Relaxed surfaces of BaCu2O2 (I41/amd)

Miller indices refer to the conventional cell with roughly a = 5.7 Å, c = 10.1 Å. A slab's termination, or an adsorbate's site, needn't be the most stable one. Unless it was free, the lattice is the bulk crystal's, which may come from another functional.

A (100) slab (8 Ba, 16 Cu and 16 O atoms), relaxed in r2SCAN+rVV10:
40
Lattice="5.6831 0 0 0 10.0228 0 0 0 27.1662" pbc="T T F"
Cu 1.421 6.871 9.045
O 4.262 1.132 9.339
Ba 1.421 1.339 9.258
Cu 0.004 4.973 9.313
Cu 2.837 4.973 9.313
Ba 4.262 8.68 9.282
O 1.421 3.861 9.402
O 1.421 8.709 9.353
O 4.262 6.067 9.491
Cu 4.262 2.39 10.627
Cu 1.421 7.997 11.135
O 4.262 3.684 11.939
Cu 2.843 0.062 12.068
Cu 5.682 0.062 12.068
O 1.421 1.224 12.057
O 4.262 8.923 12.098
Ba 1.421 3.861 12.164
Ba 4.262 6.3 12.239
O 1.421 6.534 12.316
Cu 4.262 2.563 13.372
Cu 1.421 7.574 13.795
Ba 1.421 1.289 14.927
O 4.262 1.523 14.851
Ba 4.262 8.872 15.002
O 1.421 3.911 15.069
Cu 0.001 5.073 15.099
Cu 2.84 5.073 15.099
O 4.262 6.235 15.109
O 1.421 8.695 15.227
Cu 4.262 2.985 16.031
Cu 1.421 7.401 16.539
O 1.421 1.056 17.675
O 4.262 3.698 17.813
O 1.421 6.144 17.827
O 4.262 8.873 17.764
Ba 1.421 3.669 17.884
Ba 4.262 6.35 17.908
Cu 2.846 9.984 17.853
Cu 5.679 9.984 17.853
Cu 4.262 1.86 18.122

A (100) slab (8 Ba, 16 Cu and 16 O atoms), relaxed in r2SCAN+rVV10 with the first 20 atoms held:
40
Lattice="5.6831 0 0 0 10.0228 0 0 0 25.7454" pbc="T T F"
Cu 4.262 2.506 10.742
Cu 1.421 7.517 10.742
Cu 0 0 12.162
Cu 2.842 0 12.162
O 1.421 1.141 12.162
O 4.262 3.647 12.162
Ba 1.421 3.759 12.162
Ba 4.262 6.264 12.162
O 1.421 6.376 12.162
O 4.262 8.882 12.162
Cu 4.262 2.506 13.583
Cu 1.421 7.517 13.583
Ba 1.421 1.253 15.004
O 4.262 1.365 15.004
O 1.421 3.87 15.004
Cu 0 5.011 15.004
Cu 2.842 5.011 15.004
O 4.262 6.152 15.004
O 1.421 8.658 15.004
Ba 4.262 8.77 15.004
Cu 4.262 3.11 8.489
Cu 1.421 6.913 8.489
Cu 0 5.011 8.986
Cu 2.842 5.011 8.986
O 4.262 1.373 9.22
O 1.421 3.881 9.159
O 4.262 6.142 9.159
O 1.421 8.649 9.22
Ba 1.421 1.312 9.372
Ba 4.262 8.71 9.372
Cu 4.262 2.659 16.338
Cu 1.421 7.364 16.338
O 1.421 1.097 17.655
O 4.262 3.86 17.668
O 1.421 6.162 17.668
O 4.262 8.926 17.655
Cu 0 0 17.761
Cu 2.842 0 17.761
Ba 1.421 3.674 17.9
Ba 4.262 6.349 17.9

A (103) slab (16 Ba, 32 Cu and 32 O atoms), relaxed in r2SCAN+rVV10:
80
Lattice="10.2887 0 0 3.1391 10.9241 0 0 0 27.3205" pbc="T T F"
O 8.563 4.902 8.726
O 10.151 10.416 8.725
Cu 6.944 2.431 8.776
Ba 1.082 1.158 8.934
Ba 2.554 6.667 8.961
O 1.987 3.845 9.086
O 3.542 9.319 9.117
Cu 3.695 3.381 9.394
Cu 8.195 0.567 9.514
Cu 8.998 3.361 9.511
O 5.413 2.928 9.637
Ba 6.376 5.722 9.571
Cu 9.723 5.961 9.601
Cu 5.231 8.842 9.556
Cu 10.57 8.904 9.607
Ba 7.868 10.876 9.578
O 6.939 8.366 9.828
O 9.342 1.751 10.309
O 10.777 7.249 10.35
Cu 1.312 4.049 10.77
Cu 2.849 9.53 10.79
O 2.301 0.818 11.106
O 3.848 6.28 11.088
Ba 6.621 2.539 11.925
O 7.418 5.242 11.921
Ba 8.245 7.972 11.911
O 8.978 10.743 11.921
Cu 4.028 4.73 12.044
Cu 3.269 2.044 12.057
Cu 9.173 4.743 12.125
Cu 4.812 7.51 12.053
Cu 5.592 10.183 12.066
Cu 10.727 10.236 12.14
O 10.892 4.247 12.453
O 12.444 9.746 12.477
Ba 10.24 1.487 12.684
Ba 11.801 6.962 12.677
O 4.238 3.225 13.079
O 5.771 8.676 13.099
Cu 6.901 5.404 13.662
Cu 8.443 10.883 13.658
O 7.967 2.138 14.242
O 9.573 7.611 14.221
Ba 1.964 3.876 14.637
Ba 3.543 9.325 14.643
O 2.899 6.541 14.843
O 1.312 1.115 14.867
Cu 3.032 0.62 15.195
Cu 4.617 6.051 15.181
Cu 8.177 0.632 15.276
Cu 8.936 3.319 15.263
Cu 9.752 6.103 15.254
Cu 10.532 8.776 15.267
O 4.786 0.12 15.4
Ba 5.584 2.823 15.396
O 6.365 5.543 15.4
Ba 7.099 8.315 15.409
O 9.903 4.545 16.214
O 11.496 10.007 16.233
Cu 2.205 6.756 16.531
Cu 0.604 1.313 16.551
O 2.863 3.612 17.012
O 4.567 9.038 16.971
O 8.404 7.921 17.493
O 6.792 2.434 17.684
Ba 7.475 5.41 17.742
Cu 4.773 7.382 17.713
Cu 5.621 10.326 17.72
Ba 8.968 10.565 17.75
Cu 3.207 2.002 17.809
Cu 4.009 4.796 17.806
Cu 10.112 7.444 17.764
Cu 8.51 1.982 17.927
O 10.217 1.517 18.234
O 11.801 6.968 18.204
Ba 11.122 4.204 18.386
Ba 12.79 9.62 18.36
Cu 5.26 2.931 18.545
O 3.641 0.461 18.595
O 5.193 5.871 18.595

A (001) slab (12 Ba, 24 Cu and 24 O atoms), relaxed in r2SCAN+rVV10:
60
Lattice="8.0371 0 0 0 8.0371 0 0 0 30.8341" pbc="T T F"
Ba 7.032 7.032 7.787
O 5.311 0.721 8.219
O 0.717 5.307 8.219
Cu 6.102 1.871 9.346
Cu 7.963 4.157 9.346
Cu 1.869 6.1 9.342
Cu 4.158 7.965 9.342
O 7.032 7.032 10.333
Ba 1.181 1.182 10.366
O 7.032 3.014 10.414
Ba 4.847 4.846 10.366
O 3.014 7.032 10.405
O 3.014 3.014 10.77
Cu 8.001 6.061 11.548
Cu 6.064 8.004 11.548
Cu 4.055 1.975 11.839
Cu 1.973 4.053 11.839
O 5.134 0.899 12.829
O 0.894 5.128 12.829
O 1.013 1.012 12.904
O 5.015 5.016 12.904
Ba 7.032 3.014 12.979
Ba 3.014 7.032 12.968
Cu 2.037 2.036 14.024
Cu 3.991 3.992 14.024
Cu 6.043 6.044 14.019
Cu 8.022 8.021 14.019
O 3.014 3.014 15.214
O 7.032 7.032 15.191
Ba 5.032 1.005 15.417
Ba 0.996 5.023 15.417
O 7.032 3.014 15.643
O 3.014 7.032 15.62
Cu 8.022 2.026 16.815
Cu 6.043 4.002 16.815
Cu 3.991 6.054 16.81
Cu 2.037 8.01 16.81
O 1.013 0.998 17.93
Ba 3.014 3.014 17.866
O 5.015 5.03 17.93
Ba 7.032 7.032 17.855
O 5.134 1.11 18.005
O 0.894 4.918 18.005
Cu 4.055 0.034 18.996
Cu 1.973 5.994 18.996
Cu 6.064 2.042 19.286
Cu 8.001 3.985 19.286
O 3.014 7.032 20.065
O 3.014 3.014 20.429
O 7.032 7.032 20.42
Ba 1.181 0.827 20.468
O 7.032 3.014 20.501
Ba 4.847 5.2 20.468
Cu 6.102 0.138 21.488
Cu 4.158 2.081 21.493
Cu 1.869 3.947 21.493
Cu 7.963 5.89 21.488
O 5.311 1.288 22.615
O 0.717 4.74 22.615
Ba 7.032 3.014 23.047

A (110) slab (12 Ba, 24 Cu and 24 O atoms), relaxed in r2SCAN+rVV10:
60
Lattice="8.0371 0 0 0 10.0228 0 0 0 27.8557" pbc="T T F"
Ba 2.013 0.802 7.576
O 0.797 3.162 8.102
O 1.071 8.788 8.156
Cu 7.93 4.594 8.88
Cu 7.662 2.123 9.016
Cu 2.1 7.563 8.976
Ba 7.038 8.598 9.61
O 7.202 5.978 9.822
O 3.038 1.001 9.917
Ba 2.762 3.655 9.949
O 2.776 6.142 9.89
Cu 3.609 9.224 10.078
O 6.877 1.107 10.286
Cu 5.983 4.997 10.749
Cu 4.044 7.068 10.8
Cu 1.703 0.237 11.038
Cu 0.024 2.138 11.34
O 4.883 8.538 11.602
O 4.955 3.855 11.752
Ba 0.862 6.246 11.865
O 0.824 8.893 11.942
Ba 4.952 1.234 11.953
O 0.965 3.563 12.073
Cu 4.015 5.074 12.731
Cu 5.851 7.446 12.713
Cu 7.825 9.973 12.982
Cu 2.021 2.462 13.061
O 3.021 6.193 13.769
O 6.849 6.391 13.813
Ba 6.893 3.751 13.912
Ba 2.803 8.763 13.912
O 6.849 1.112 14.012
O 3.021 1.309 14.056
Cu 2.021 5.041 14.764
Cu 7.825 7.552 14.843
Cu 5.851 0.057 15.111
Cu 4.015 2.428 15.094
O 0.965 3.939 15.752
Ba 4.952 6.268 15.872
O 0.824 8.632 15.883
Ba 0.862 1.256 15.96
O 4.955 3.647 16.072
O 4.883 8.987 16.222
Cu 0.024 5.364 16.485
Cu 1.703 7.265 16.787
Cu 4.044 0.434 17.024
Cu 5.983 2.505 17.075
O 6.877 6.396 17.538
Cu 3.609 8.301 17.747
O 2.776 1.361 17.935
Ba 2.762 3.847 17.875
O 3.038 6.502 17.907
O 7.202 1.524 18.002
Ba 7.038 8.927 18.214
Cu 7.662 5.379 18.808
Cu 2.1 9.962 18.848
Cu 7.93 2.908 18.944
O 0.797 4.341 19.722
O 1.071 8.737 19.669
Ba 2.013 6.701 20.249
